Relaxed structures: Pbcn FeAl3Si2(001) on I4/mmm Ba2PbO4(001)

1 cell of FeAl3Si2(001) on 2 of Ba2PbO4(001), with [010] along [1-10]; the film is strained by +1.4% and +1.4% in the plane and −0.3% along its normal. The learned potential PET-MAD placed the film on the substrate, for up to three pairs of terminations. DFT then relaxed up to 6 Å on each side of the interface, with the rest of the substrate held and the rest of the film rigid, and the same atoms of each slab alone.

The interface (18 Al, 12 Ba, 6 Fe, 24 O, 6 Pb and 12 Si atoms), relaxed in r2SCAN+rVV10:
78
Lattice="4.3103 4.3103 0 -4.3103 4.3103 0 0 0 46.08" pbc="T T F"
O -0.006 4.314 6.894
O 4.304 4.314 6.894
Ba -2.156 6.464 7.111
Ba 2.155 6.463 7.111
Pb -0.002 0.002 9.021
O -0.011 2.157 9.011
O -2.158 4.306 9.013
Pb -0.002 4.312 9.021
O 2.152 4.306 9.013
O -0.011 6.467 9.011
Ba 2.148 2.151 10.944
Ba 2.148 6.462 10.944
O -0.002 0.007 11.178
O -0.002 4.317 11.178
O -2.155 2.155 13.477
O 2.155 2.155 13.477
Ba 0 0 13.72
Ba 0 4.31 13.72
Pb -2.155 2.155 15.638
O 0 2.155 15.638
Pb 2.155 2.155 15.638
O -2.155 4.31 15.638
O 2.155 4.31 15.638
O 0 6.466 15.638
Ba 0 0 17.555
Ba 0 4.31 17.555
O -2.155 2.155 17.799
O 2.155 2.155 17.799
O -4.031 4.313 20.067
O -0.29 4.306 20.065
Ba -2.163 2.238 20.343
Ba -2.155 6.38 20.341
O 2.15 4.317 22.214
Pb -4.295 4.311 22.258
Pb -0.026 4.304 22.255
O -0.003 2.152 22.501
O -0.008 6.464 22.463
O -2.162 4.301 22.703
Ba 2.174 2.257 24.288
Ba 2.134 6.356 24.296
O 3.867 4.247 24.895
O 0.394 4.339 24.909
Al 0.01 0.169 26.524
Al 0.004 4.081 26.547
Al -2.155 5.244 27.787
Si -0.852 2.171 27.904
Al 0.882 6.54 27.943
Si 2.136 3.503 28.155
Fe -0.044 4.358 28.901
Fe 4.21 4.369 28.919
Si -2.245 3.632 29.793
Si -0.834 6.485 29.818
Al 0.781 2.151 29.929
Al 2.073 5.307 29.991
Al -0.12 4.282 31.246
Al 4.171 4.307 31.252
Al -2.328 3.326 32.522
Al -1.113 6.434 32.527
Si 0.577 2.113 32.695
Si 1.978 5.016 32.696
Fe -0.191 4.258 33.584
Fe 4.118 4.258 33.584
Si -2.33 5.011 34.474
Si 0.578 6.426 34.475
Al -1.114 2.127 34.643
Al 1.981 3.325 34.642
Al -0.153 4.296 35.915
Al 4.152 4.294 35.912
Al -2.296 5.314 37.151
Al 0.863 6.468 37.153
Si -0.826 2.183 37.337
Si 2.038 3.622 37.337
Fe -0.091 4.402 38.226
Fe 4.258 4.36 38.222
Si -2.217 3.554 38.983
Si -0.899 6.548 38.981
Al 0.821 2.237 39.248
Al 2.099 5.273 39.244

The strained slab of Pbcn FeAl3Si2(001) alone (18 Al, 6 Fe and 12 Si atoms), relaxed in r2SCAN+rVV10:
36
Lattice="4.3103 4.3103 0 -4.3103 4.3103 0 0 0 25.92" pbc="T T F"
Al 0.197 4.08 6.591
Al 3.954 4.631 6.592
Al -2.188 5.245 7.857
Al 0.802 6.565 7.855
Si -0.947 2.269 8.143
Si 2.139 3.496 8.148
Fe -0.07 4.34 9.024
Fe 4.207 4.373 9.026
Si -2.284 3.636 9.872
Si -0.805 6.47 9.874
Al 0.837 2.15 10.041
Al 2.017 5.282 10.042
Al -0.143 4.272 11.335
Al 4.14 4.303 11.334
Al -2.346 3.304 12.603
Al -1.131 6.412 12.608
Si 0.559 2.091 12.776
Si 1.961 4.994 12.777
Fe -0.208 4.236 13.666
Fe 4.101 4.236 13.665
Si -2.347 4.989 14.555
Si 0.56 6.403 14.556
Al -1.131 2.105 14.724
Al 1.963 3.302 14.723
Al -0.171 4.274 15.996
Al 4.134 4.272 15.993
Al -2.313 5.292 17.232
Al 0.846 6.446 17.233
Si -0.843 2.161 17.418
Si 2.021 3.6 17.418
Fe 4.241 4.337 18.303
Fe -0.108 4.38 18.307
Si -2.235 3.532 19.064
Si -0.916 6.526 19.062
Al 0.803 2.215 19.329
Al 2.081 5.251 19.325

The interface (18 Al, 12 Ba, 6 Fe, 24 O, 6 Pb and 12 Si atoms), relaxed in r2SCAN+rVV10:
78
Lattice="4.3103 4.3103 0 -4.3103 4.3103 0 0 0 46.08" pbc="T T F"
O -0.006 4.314 6.637
O 4.304 4.314 6.637
Ba -2.156 6.464 6.855
Ba 2.155 6.463 6.855
Pb -0.002 0.002 8.764
O -0.011 2.157 8.754
O -2.158 4.306 8.756
Pb -0.002 4.312 8.764
O 2.152 4.306 8.756
O -0.011 6.467 8.754
Ba 2.148 2.151 10.687
Ba 2.148 6.462 10.687
O -0.002 0.007 10.921
O -0.002 4.317 10.921
O -2.155 2.155 13.22
O 2.155 2.155 13.22
Ba 0 0 13.464
Ba 0 4.31 13.464
Pb -2.155 2.155 15.381
O 0 2.155 15.381
Pb 2.155 2.155 15.381
O -2.155 4.31 15.381
O 2.155 4.31 15.381
O 0 6.466 15.381
Ba 0 0 17.298
Ba 0 4.31 17.298
O -2.155 2.155 17.542
O 2.155 2.155 17.542
O -3.985 4.332 19.814
O -0.297 4.256 19.878
Ba -2.16 2.244 20.082
Ba -2.156 6.365 20.085
O 2.206 4.336 21.739
Pb 4.295 4.299 21.968
Pb -0.009 4.272 22.05
O -0.081 6.526 22.216
O 0.007 2.05 22.335
O -2.261 4.242 22.468
Ba -2.106 6.431 24.009
Ba 2.089 6.353 24.009
O 3.56 4.272 24.631
O 0.47 4.687 25.667
Al 3.667 4.358 26.373
Al 0.448 3.168 26.724
Si -2.435 4.438 27.016
Si 0.507 5.815 26.968
Fe -1.643 2.288 27.721
Fe -1.602 6.556 27.733
Si 2.011 4.399 28.457
Si 0.462 1.492 28.594
Al -0.677 4.377 28.834
Al 0.428 7.561 28.797
Al -1.749 2.17 30.013
Al -1.749 6.516 30.019
Al 0.401 1.222 31.274
Al 1.613 4.319 31.279
Si -1.006 4.305 31.467
Si 0.396 7.208 31.468
Fe -1.775 2.14 32.355
Fe -1.773 6.45 32.356
Si 0.398 2.893 33.246
Si 3.306 4.307 33.247
Al -2.697 4.319 33.414
Al 0.398 5.516 33.414
Al -1.723 2.165 34.684
Al -1.749 6.506 34.686
Al 0.432 3.23 35.943
Al 3.62 4.348 35.945
Si -2.358 4.379 36.141
Si 0.463 5.864 36.144
Fe -1.622 2.265 37.007
Fe -1.649 6.603 37.006
Si 0.557 1.441 37.787
Si 1.837 4.467 37.8
Al -0.767 4.461 38.157
Al 0.549 7.458 38.155
Al -1.361 1.919 39.429
Al 2.324 2.528 39.426

The strained slab of Pbcn FeAl3Si2(001) alone (18 Al, 6 Fe and 12 Si atoms), relaxed in r2SCAN+rVV10:
36
Lattice="4.3103 4.3103 0 -4.3103 4.3103 0 0 0 25.92" pbc="T T F"
Al 0.516 3.093 6.567
Al 3.499 4.418 6.567
Si -2.502 4.424 6.849
Si 0.522 5.712 6.849
Fe -1.688 2.259 7.628
Fe -1.644 6.525 7.628
Si 0.45 1.491 8.506
Si 1.899 4.352 8.507
Al -0.74 4.336 8.662
Al 0.433 7.473 8.663
Al -1.746 2.168 9.926
Al -1.734 6.467 9.926
Al 0.395 1.207 11.177
Al 1.621 4.297 11.182
Si -1.012 4.29 11.366
Si 0.389 7.193 11.367
Fe -1.781 2.124 12.254
Fe -1.78 6.435 12.255
Si 0.392 2.877 13.145
Si 3.299 4.292 13.146
Al -2.703 4.304 13.313
Al 0.392 5.501 13.312
Al -1.729 2.149 14.583
Al -1.755 6.491 14.585
Al 0.425 3.215 15.841
Al 3.613 4.333 15.844
Si -2.364 4.364 16.04
Si 0.457 5.848 16.043
Fe -1.629 2.25 16.906
Fe -1.655 6.587 16.905
Si 0.55 1.425 17.686
Si 1.831 4.452 17.699
Al -0.773 4.445 18.056
Al 0.543 7.442 18.054
Al -1.367 1.904 19.328
Al 2.317 2.513 19.325

The interface (18 Al, 12 Ba, 6 Fe, 24 O, 6 Pb and 12 Si atoms), relaxed in r2SCAN+rVV10:
78
Lattice="4.3103 4.3103 0 -4.3103 4.3103 0 0 0 48" pbc="T T F"
O -0.006 4.314 7.295
O 4.304 4.314 7.295
Ba -2.156 6.464 7.512
Ba 2.155 6.463 7.512
Pb -0.002 0.002 9.422
O -0.011 2.157 9.411
O -2.158 4.306 9.414
Pb -0.002 4.312 9.422
O 2.152 4.306 9.414
O -0.011 6.467 9.411
Ba 2.148 2.151 11.345
Ba 2.148 6.462 11.345
O -0.002 0.007 11.578
O -0.002 4.317 11.578
O -2.155 2.155 13.878
O 2.155 2.155 13.878
Ba 0 0 14.121
Ba 0 4.31 14.121
Pb -2.155 2.155 16.039
O 0 2.155 16.039
Pb 2.155 2.155 16.039
O -2.155 4.31 16.039
O 2.155 4.31 16.039
O 0 6.466 16.039
Ba 0 0 17.956
Ba 0 4.31 17.956
O -2.155 2.155 18.2
O 2.155 2.155 18.2
O -0.024 4.542 20.546
O 0.062 8.366 20.459
Ba -2.08 6.454 20.747
Ba 2.083 6.472 20.738
O -0.045 2.134 22.471
Pb -4.3 4.314 22.605
Pb 0.022 4.325 22.73
O 2.201 4.286 22.72
O -2.176 4.391 22.826
O 0.061 6.512 23.013
Ba -2.029 2.259 24.648
Ba 2.088 2.199 24.674
O 0.065 3.935 24.827
O -0.065 0.344 25.11
Al 4.172 4.302 26.788
Al 0.493 2.733 28.073
Al 1.66 5.637 28.116
Si -1.203 6.815 28.096
Si -2.449 3.968 28.312
Fe -0.43 0.511 29.071
Fe -0.427 4.793 29.118
Si -1.164 2.615 29.981
Si 1.743 3.999 30.004
Al 0.397 6.95 30.11
Al -2.611 5.733 30.155
Al 3.824 4.748 31.423
Al -0.483 4.77 31.42
Al -1.461 2.585 32.696
Al 1.634 3.787 32.691
Si -2.68 5.478 32.865
Si 0.228 6.885 32.864
Fe -0.541 4.719 33.753
Fe 3.771 4.719 33.754
Si 0.23 2.576 34.644
Si 1.632 5.473 34.643
Al -2.678 3.786 34.811
Al -1.462 6.899 34.812
Al -0.495 4.763 36.1
Al 3.797 4.773 36.068
Al 0.534 2.612 37.337
Al 1.7 5.767 37.375
Si -2.615 4.092 37.532
Si -1.162 6.985 37.553
Fe -0.404 0.539 38.349
Fe -0.4 4.836 38.419
Si -1.219 2.759 39.208
Si 1.678 4.02 39.247
Al -2.518 5.718 39.491
Al 0.469 6.967 39.508
Al 3.612 4.987 40.73

The strained slab of Pbcn FeAl3Si2(001) alone (18 Al, 6 Fe and 12 Si atoms), relaxed in r2SCAN+rVV10:
36
Lattice="4.3103 4.3103 0 -4.3103 4.3103 0 0 0 28" pbc="T T F"
Al 4.078 4.443 6.983
Al 0.459 2.693 8.274
Al 1.698 5.657 8.28
Si -2.474 3.933 8.524
Si -1.262 6.888 8.504
Fe -0.424 4.794 9.338
Fe -0.421 0.485 9.368
Si -1.157 2.589 10.231
Si 1.731 4.03 10.22
Al -2.625 5.684 10.398
Al 0.485 6.912 10.384
Al -0.477 4.727 11.662
Al 3.836 4.693 11.676
Al -1.449 2.537 12.942
Al 1.646 3.739 12.937
Si -2.668 5.43 13.11
Si 0.241 6.837 13.11
Fe -0.528 4.672 13.998
Fe 3.784 4.672 13.999
Si 0.242 2.529 14.89
Si 1.645 5.425 14.889
Al -2.666 3.738 15.056
Al -1.45 6.851 15.057
Al -0.482 4.715 16.346
Al 3.81 4.725 16.313
Al 0.546 2.564 17.583
Al 1.712 5.72 17.621
Si -2.603 4.044 17.778
Si -1.149 6.938 17.799
Fe -0.391 0.491 18.594
Fe -0.388 4.789 18.665
Si -1.206 2.712 19.453
Si 1.69 3.972 19.492
Al -2.505 5.67 19.737
Al 0.481 6.919 19.754
Al 3.625 4.939 20.976
